Relaxed structures from a DFT study of these cases:
- the reaction InCl3(THF)* + THF(g) → InCl3(THF)2* at a top In atom (originally bonded to 5 O) on bare bixbyite In2O3(111)
- the reaction InCl3(THF)2* + 3 H* (on O) → In vacancy holding 3 H + InCl3(THF)2(g) at a top In atom (originally bonded to 5 O) on bare bixbyite In2O3(111)
- the reaction In* + 3 HCl(g) + 2 THF(g) → In vacancy holding 3 H + InCl3(THF)2(g) at a top In atom (originally bonded to 5 O) on bare bixbyite In2O3(111)
- the etch reaction 1/2 In2O3(s) + 3 HCl(g) + 2 THF(g) → InCl3(THF)2(g) + 1.5 H2O(g) of bulk In2O3 (Ia-3)
- a top In atom (originally bonded to 5 O) carrying 3 Cl and 1 THF (the surface has 3 H on its O atoms) on bare bixbyite In2O3(111)
- a top In atom (originally bonded to 5 O) carrying 3 Cl and 2 THF (the surface has 3 H on its O atoms) on bare bixbyite In2O3(111)

They can include metastable forms and reference structures, such as a clean host or a free molecule. Learned potentials proposed many of the starting structures, and made any amorphous part.

A slab (C8Cl3H19In48O74), relaxed in r2SCAN+rVV10 with the first 40 atoms held:
152
Lattice="14.3236 0 0 -7.1618 12.4046 0 0 0 27.5" pbc="T T F"
O -0.072 6.263 6
O 1.769 9.211 6
O -1.705 9.331 6
O 3.417 6.011 6.369
O -3.668 6.436 6.37
O 0.243 12.359 6.369
O 10.505 0.03 6.508
O 8.788 2.981 6.468
O 1.933 3.287 6.508
O 5.347 3.3 6.468
O 7.343 6.12 6.468
O 9.039 9.083 6.508
In -0.003 8.268 6.784
In 6.966 1.944 6.857
In 9.152 5.06 6.857
In 5.36 5.396 6.857
In -1.804 5.543 6.966
In 3.259 8.071 6.965
In -1.463 11.191 6.966
In 10.611 2.016 7.104
In 3.6 2.203 7.105
In 1.517 5.307 7.093
In 7.267 8.181 7.105
In -3.327 8.433 7.094
In 1.802 11.065 7.093
In 0.326 2.225 7.333
In -5.4 11.005 7.333
In 5.066 11.575 7.333
O 1.904 0.682 7.372
O 12.775 1.308 7.37
O 6.798 10.41 7.373
O 5.116 0.781 7.595
O 11.085 4.04 7.595
O 5.277 7.579 7.595
O -0.346 4.232 7.854
O 3.665 9.989 7.854
O -3.326 10.585 7.854
O 1.596 7.308 8.069
O -1.633 7.364 8.07
O 0.03 10.133 8.069
O 7.26 2.169 8.938
O 5.431 5.039 8.941
O 8.786 5.134 8.941
O 10.546 1.811 9.237
O 3.465 2.373 9.235
O 7.466 8.194 9.214
O -3.908 8.315 9.335
O 1.944 4.844 9.366
O 1.99 11.63 9.366
O 0.305 1.987 9.482
O -5.603 11.171 9.482
O 5.3 11.675 9.496
In 10.527 4.036 9.741
In 5.35 1.314 9.784
In 12.589 1.351 9.82
In 5.563 7.107 9.759
In 6.872 10.183 9.845
In 2.046 0.848 9.854
In 0.027 4.13 9.974
In 7.134 4.102 9.966
In -3.599 10.347 9.987
In 3.578 10.317 9.974
In 1.74 6.889 10.114
In 8.965 6.961 10.096
In -2.056 7.438 10.13
In 0.297 10.439 10.096
In 8.736 1.135 10.161
In 3.854 4.253 10.215
O -1.942 3.407 10.54
O -0.311 6.225 10.49
O 1.851 8.993 10.49
O -1.589 9.57 10.485
O 5.181 9.025 10.592
O 3.875 0.01 10.658
O 6.838 0.04 10.681
O 10.84 5.903 10.748
O 3.773 6.48 10.741
O 8.902 3.215 10.95
O 7.034 6.027 10.945
O 5.597 3.064 11.018
O 12.786 1.037 11.94
O 7.19 10.417 11.9
O 1.583 1.003 11.958
O 9.047 7.527 12.102
O -3.853 10.131 12.119
O 3.492 10.67 12.093
O 0.207 3.927 12.194
O 3.18 4.244 12.185
O 9.071 0.685 12.338
O -1.873 7.633 12.47
H 6.416 2.554 12.552
In -0.386 6.048 12.636
O 1.459 6.984 12.565
In 2.07 9.103 12.617
In -1.81 9.702 12.632
O 0.33 10.266 12.643
In -1.745 3.109 12.713
In 7.084 0.034 12.776
In 3.496 6.195 12.903
In 5.36 9.515 12.855
In -3.91 12.239 12.898
In 11.071 0.175 12.965
In 1.878 2.895 12.957
In 9 2.967 13.019
In -3.677 6.375 12.976
In 7.362 6.397 12.993
In 7.158 12.241 13.018
H 5.43 4.603 13.082
In 8.738 9.351 13.176
O 6.999 2.171 13.266
O -2.055 5.072 13.424
O 3.763 8.209 13.447
O -1.907 11.68 13.448
O 8.934 5.034 13.479
O 5.469 5.485 13.489
O 10.872 2.254 13.59
O 6.909 8.301 13.707
O 5.396 11.422 13.905
O -5.511 11.322 14
O 3.103 1.654 14.154
O -4.106 8.066 14.382
Cl -0.113 1.947 14.723
H 5.11 3.039 14.792
Cl 2.197 4.669 15.078
H -4.277 7.863 15.306
H 7.167 4.135 15.452
H -3.285 11.313 15.507
H 5.902 1.697 15.632
C 5.553 2.723 15.735
In 2.484 2.109 16.022
H 5.199 5.377 16.173
H -5.45 9.774 16.159
C 6.567 3.713 16.259
H -6.454 11.87 16.404
C -3.368 11.53 16.574
O 2.677 0.022 16.797
O 4.488 2.711 16.754
C 5.669 4.75 16.934
H -2.471 12.048 16.915
H 7.235 3.244 16.987
H -3.193 9.415 17.015
C -5.242 10.207 17.139
C -5.687 11.66 17.149
C -3.732 10.295 17.369
C 4.633 3.887 17.623
H 6.2 5.389 17.639
H 3.653 4.35 17.726
H 8.567 9.622 17.9
Cl 1.344 2.648 18
H -5.999 12.015 18.131
H -3.507 10.443 18.428
H 4.968 3.52 18.596

A molecule (C8Cl3H16InO2), relaxed in r2SCAN+rVV10:
30
C8Cl3H16InO2
In -0.191 -0.105 0.464
Cl 0.688 0.375 -1.692
Cl -2.512 -0.429 0.677
Cl 1.302 -0.23 2.278
O -0.457 2.155 0.816
C 0.724 2.992 0.861
C 0.16 4.386 1.078
C -1.214 4.346 0.368
C -1.405 2.875 -0.012
H 1.249 2.902 -0.097
H 1.352 2.614 1.664
H 0.032 4.575 2.144
H 0.82 5.153 0.675
H -2.004 4.685 1.035
H -1.234 4.976 -0.521
H -1.154 2.687 -1.06
H -2.387 2.466 0.209
O 0.104 -2.349 0.044
C -0.66 -2.96 -1.023
C -0.187 -4.402 -1.005
C 1.297 -4.294 -0.587
C 1.459 -2.846 -0.112
H -1.71 -2.811 -0.787
H -0.413 -2.454 -1.963
H -0.752 -4.967 -0.264
H -0.318 -4.883 -1.973
H 1.968 -4.498 -1.421
H 1.53 -5.001 0.208
H 1.966 -2.226 -0.857
H 1.946 -2.73 0.853
